Relaxed surfaces of RuCuGa2 (Fm-3m)

Miller indices refer to the conventional cell with roughly a = 6.0 Å. A slab's termination, or an adsorbate's site, needn't be the most stable one. Unless it was free, the lattice is the bulk crystal's, which may come from another functional.

A (110) slab (4 Cu, 8 Ga and 4 Ru atoms), relaxed in r2SCAN:
16
Lattice="4.2277 0 0 0 5.9788 0 0 0 20.7615" pbc="T T F"
Ga 2.114 1.461 7.047
Ga 2.114 4.518 7.047
Ru 0 0 7.326
Cu 0 2.989 7.289
Cu 2.114 0 9.336
Ga 0 1.484 9.318
Ga 0 4.495 9.318
Ru 2.114 2.989 9.369
Ru 0 0 11.393
Ga 2.114 1.505 11.444
Cu 0 2.989 11.426
Ga 2.114 4.474 11.444
Ru 2.114 2.989 13.436
Cu 2.114 0 13.472
Ga 0 1.528 13.715
Ga 0 4.451 13.715

A (110) slab with H added as an adsorbate (8 Cu, 16 Ga, 1 H and 8 Ru atoms), relaxed in r2SCAN with the first 16 atoms held:
33
Lattice="4.2277 5.9788 0 -4.2277 5.9788 0 0 0 20.7615" pbc="T T F"
Ga -2.114 4.518 5.797
Ga 2.114 4.518 5.797
Ga -2.114 7.44 5.797
Ga 2.114 7.44 5.797
Cu 0 2.989 6.039
Cu 0 8.968 6.039
Ru 0 0 6.076
Ru 0 5.979 6.076
Ga 0 1.484 8.068
Ru -2.114 2.989 8.119
Ru 2.114 2.989 8.119
Ga 0 4.495 8.068
Cu -2.114 5.979 8.086
Cu 2.114 5.979 8.086
Ga 0 7.463 8.068
Ga 0 10.473 8.068
Cu -0.029 2.989 10.161
Ga -2.11 4.528 10.167
Ga 2.116 4.467 10.17
Ru -4.226 5.977 10.155
Ru 0.002 5.981 10.155
Ga 2.118 7.43 10.167
Ga -2.112 7.49 10.17
Cu 0.036 8.968 10.164
Ru -2.106 2.989 12.183
Cu 2.12 5.946 12.203
Cu -2.108 6.011 12.203
Ru -2.107 8.968 12.16
Ga 0.013 1.546 12.44
Ga 0.013 4.432 12.44
Ga 0 7.522 12.439
Ga 0 10.415 12.439
H -2.069 2.989 13.79

A (110) slab with H added as an adsorbate (8 Cu, 16 Ga, 1 H and 8 Ru atoms), relaxed in r2SCAN with the first 16 atoms held:
33
Lattice="4.2277 5.9788 0 -4.2277 5.9788 0 0 0 20.7615" pbc="T T F"
Ga -2.114 4.518 5.797
Ga 2.114 4.518 5.797
Ga -2.114 7.44 5.797
Ga 2.114 7.44 5.797
Cu 0 2.989 6.039
Cu 0 8.968 6.039
Ru 0 0 6.076
Ru 0 5.979 6.076
Ga 0 1.484 8.068
Ru -2.114 2.989 8.119
Ru 2.114 2.989 8.119
Ga 0 4.495 8.068
Cu -2.114 5.979 8.086
Cu 2.114 5.979 8.086
Ga 0 7.463 8.068
Ga 0 10.473 8.068
Ga -2.114 7.435 10.144
Cu 0.019 2.998 10.162
Ga -2.114 4.49 10.163
Ga 2.114 4.471 10.197
Ru 0.023 5.981 10.173
Ru 4.205 5.981 10.173
Ga 2.114 7.501 10.186
Cu -0.019 8.977 10.162
Ru -2.114 3.071 12.17
Cu -2.114 5.933 12.237
Cu 2.114 5.937 12.219
Ru -2.114 8.733 12.213
Ga -0.104 1.522 12.385
Ga 0.104 7.501 12.385
Ga 0.054 4.405 12.468
Ga -0.054 10.384 12.468
H -2.114 7.507 13.394

A (110) slab with N added as an adsorbate (8 Cu, 16 Ga, 1 N and 8 Ru atoms), relaxed in r2SCAN with the first 16 atoms held:
33
Lattice="4.2277 5.9788 0 -4.2277 5.9788 0 0 0 20.7615" pbc="T T F"
Ga -2.114 4.518 5.797
Ga 2.114 4.518 5.797
Ga -2.114 7.44 5.797
Ga 2.114 7.44 5.797
Cu 0 2.989 6.039
Cu 0 8.968 6.039
Ru 0 0 6.076
Ru 0 5.979 6.076
Ga 0 1.484 8.068
Ru -2.114 2.989 8.119
Ru 2.114 2.989 8.119
Ga 0 4.495 8.068
Cu -2.114 5.979 8.086
Cu 2.114 5.979 8.086
Ga 0 7.463 8.068
Ga 0 10.473 8.068
Ru 0 0 10.153
Cu 0 2.975 10.187
Ga -2.116 4.476 10.166
Ga 2.116 4.476 10.166
Ru 0 5.979 10.19
Ga -2.116 7.481 10.166
Ga 2.116 7.481 10.166
Cu 0 8.983 10.187
Ru -2.114 2.989 12.144
Ru 2.114 2.989 12.144
Cu -2.121 5.979 12.181
Cu 2.121 5.979 12.181
N 0 0 12.356
Ga 0 4.478 12.445
Ga 0 7.48 12.445
Ga 0 1.826 12.792
Ga 0 10.131 12.792

A (110) slab with N added as an adsorbate (8 Cu, 16 Ga, 1 N and 8 Ru atoms), relaxed in r2SCAN with the first 16 atoms held:
33
Lattice="4.2277 5.9788 0 -4.2277 5.9788 0 0 0 20.7615" pbc="T T F"
Ga -2.114 4.518 5.797
Ga 2.114 4.518 5.797
Ga -2.114 7.44 5.797
Ga 2.114 7.44 5.797
Cu 0 2.989 6.039
Cu 0 8.968 6.039
Ru 0 0 6.076
Ru 0 5.979 6.076
Ga 0 1.484 8.068
Ru -2.114 2.989 8.119
Ru 2.114 2.989 8.119
Ga 0 4.495 8.068
Cu -2.114 5.979 8.086
Cu 2.114 5.979 8.086
Ga 0 7.463 8.068
Ga 0 10.473 8.068
Ga 2.191 4.493 10.136
Cu 0.026 2.969 10.156
Ga -2.109 4.495 10.232
Ru 0.045 5.934 10.192
Ru -4.194 6.016 10.173
Ga -2.037 7.457 10.162
Ga 2.105 7.492 10.153
Cu 0.057 9.021 10.204
Ru -2.031 8.983 12.115
Cu 2.228 6.054 12.196
Ru -1.9 2.929 12.26
Ga 0.215 4.502 12.328
Cu -1.979 6.185 12.364
Ga 0.114 7.559 12.422
Ga 0.153 1.543 12.459
Ga -0.143 10.436 12.702
N -2.536 4.496 13.142

A (110) slab with N added as an adsorbate (8 Cu, 16 Ga, 1 N and 8 Ru atoms), relaxed in r2SCAN with the first 16 atoms held:
33
Lattice="4.2277 5.9788 0 -4.2277 5.9788 0 0 0 20.7615" pbc="T T F"
Ga -2.114 4.518 5.797
Ga 2.114 4.518 5.797
Ga -2.114 7.44 5.797
Ga 2.114 7.44 5.797
Cu 0 2.989 6.039
Cu 0 8.968 6.039
Ru 0 0 6.076
Ru 0 5.979 6.076
Ga 0 1.484 8.068
Ru -2.114 2.989 8.119
Ru 2.114 2.989 8.119
Ga 0 4.495 8.068
Cu -2.114 5.979 8.086
Cu 2.114 5.979 8.086
Ga 0 7.463 8.068
Ga 0 10.473 8.068
Cu 0.01 2.989 10.136
Cu -0.01 8.968 10.136
Ru 0 0 10.167
Ga -2.114 4.484 10.171
Ga 2.114 4.457 10.232
Ru 0 5.979 10.167
Ga -2.114 7.501 10.232
Ga 2.114 7.474 10.171
Ru -2.114 2.989 12.134
Cu -2.114 6.005 12.215
Cu 2.114 5.952 12.215
Ga -0.015 1.534 12.421
Ga -0.015 4.445 12.421
Ga 0.015 7.513 12.421
Ga 0.015 10.424 12.421
Ru 2.114 2.989 13.093
N 2.114 2.989 14.695

A (110) slab (8 Cu, 16 Ga and 8 Ru atoms), relaxed in r2SCAN with the first 16 atoms held:
32
Lattice="4.2277 5.9788 0 -4.2277 5.9788 0 0 0 20.7615" pbc="T T F"
Ga -2.114 4.518 5.797
Ga 2.114 4.518 5.797
Ga -2.114 7.44 5.797
Ga 2.114 7.44 5.797
Cu 0 2.989 6.039
Cu 0 8.968 6.039
Ru 0 0 6.076
Ru 0 5.979 6.076
Ga 0 1.484 8.068
Ru -2.114 2.989 8.119
Ru 2.114 2.989 8.119
Ga 0 4.495 8.068
Cu -2.114 5.979 8.086
Cu 2.114 5.979 8.086
Ga 0 7.463 8.068
Ga 0 10.473 8.068
Ru 0 0 10.151
Cu 0 2.989 10.172
Ga -2.114 4.476 10.187
Ga 2.114 4.476 10.187
Ru 0 5.979 10.151
Ga -2.114 7.482 10.187
Ga 2.114 7.482 10.187
Cu 0 8.969 10.172
Ru -2.114 2.989 12.181
Ru 2.114 2.989 12.181
Cu -2.114 5.979 12.209
Cu 2.114 5.979 12.209
Ga 0 1.533 12.449
Ga 0 4.447 12.448
Ga 0 7.511 12.448
Ga 0 10.425 12.449

A (110) slab (8 Cu, 16 Ga and 8 Ru atoms), relaxed in HSE06+D4 with the first 16 atoms held:
32
Lattice="4.2277 5.9788 0 -4.2277 5.9788 0 0 0 20.7615" pbc="T T F"
Ga -2.114 4.518 5.797
Ga 2.114 4.518 5.797
Ga -2.114 7.44 5.797
Ga 2.114 7.44 5.797
Cu 0 2.989 6.039
Cu 0 8.968 6.039
Ru 0 0 6.076
Ru 0 5.979 6.076
Ga 0 1.484 8.068
Ru -2.114 2.989 8.119
Ru 2.114 2.989 8.119
Ga 0 4.495 8.068
Cu -2.114 5.979 8.086
Cu 2.114 5.979 8.086
Ga 0 7.463 8.068
Ga 0 10.473 8.068
Ru 0 0 10.124
Cu 0 2.989 10.144
Ru 0 5.979 10.124
Cu 0 8.968 10.144
Ga -2.114 4.471 10.171
Ga 2.114 4.471 10.171
Ga -2.114 7.487 10.171
Ga 2.114 7.487 10.171
Ru -2.114 2.989 12.139
Ru 2.114 2.989 12.139
Cu -2.114 5.979 12.219
Cu 2.114 5.979 12.219
Ga 0 1.552 12.417
Ga 0 4.426 12.417
Ga 0 7.531 12.417
Ga 0 10.405 12.417

A (110) slab with N added as an adsorbate (8 Cu, 16 Ga, 1 N and 8 Ru atoms), relaxed in HSE06+D4 with the first 16 atoms held:
33
Lattice="4.2277 5.9788 0 -4.2277 5.9788 0 0 0 20.7615" pbc="T T F"
Ga -2.114 4.518 5.797
Ga 2.114 4.518 5.797
Ga -2.114 7.44 5.797
Ga 2.114 7.44 5.797
Cu 0 2.989 6.039
Cu 0 8.968 6.039
Ru 0 0 6.076
Ru 0 5.979 6.076
Ga 0 1.484 8.068
Ru -2.114 2.989 8.119
Ru 2.114 2.989 8.119
Ga 0 4.495 8.068
Cu -2.114 5.979 8.086
Cu 2.114 5.979 8.086
Ga 0 7.463 8.068
Ga 0 10.473 8.068
Ru 0 0 10.126
Ga -2.114 4.479 10.138
Ga 2.114 4.479 10.138
Ga -2.114 7.479 10.138
Ga 2.114 7.479 10.138
Cu 0 2.971 10.152
Ru 0 5.979 10.171
Cu 0 8.986 10.152
Ru -2.114 2.989 12.084
Ru 2.114 2.989 12.084
Cu -2.116 5.979 12.172
Cu 2.116 5.979 12.172
N 0 0 12.277
Ga 0 4.444 12.4
Ga 0 7.513 12.4
Ga 0 1.818 12.699
Ga 0 10.14 12.699

A (110) slab with N added as an adsorbate (8 Cu, 16 Ga, 1 N and 8 Ru atoms), relaxed in HSE06+D4 with the first 16 atoms held:
33
Lattice="4.2277 5.9788 0 -4.2277 5.9788 0 0 0 20.7615" pbc="T T F"
Ga -2.114 4.518 5.797
Ga 2.114 4.518 5.797
Ga -2.114 7.44 5.797
Ga 2.114 7.44 5.797
Cu 0 2.989 6.039
Cu 0 8.968 6.039
Ru 0 0 6.076
Ru 0 5.979 6.076
Ga 0 1.484 8.068
Ru -2.114 2.989 8.119
Ru 2.114 2.989 8.119
Ga 0 4.495 8.068
Cu -2.114 5.979 8.086
Cu 2.114 5.979 8.086
Ga 0 7.463 8.068
Ga 0 10.473 8.068
Cu 0.008 2.966 10.123
Ga 2.166 4.486 10.099
Ga -2.05 7.437 10.145
Ga 2.062 7.486 10.113
Cu 0.029 9.026 10.135
Ru -0.016 0.046 10.151
Ga -2.147 4.506 10.228
Ru 0.03 5.908 10.159
Ru -2.033 9.003 12.054
Ru -1.851 2.841 12.195
Cu 2.23 6.02 12.186
Ga 0.2 4.496 12.291
Ga 0.117 7.605 12.327
Ga 0.207 1.532 12.414
Cu -1.91 6.214 12.385
Ga -0.085 10.411 12.554
N -2.462 4.436 12.971
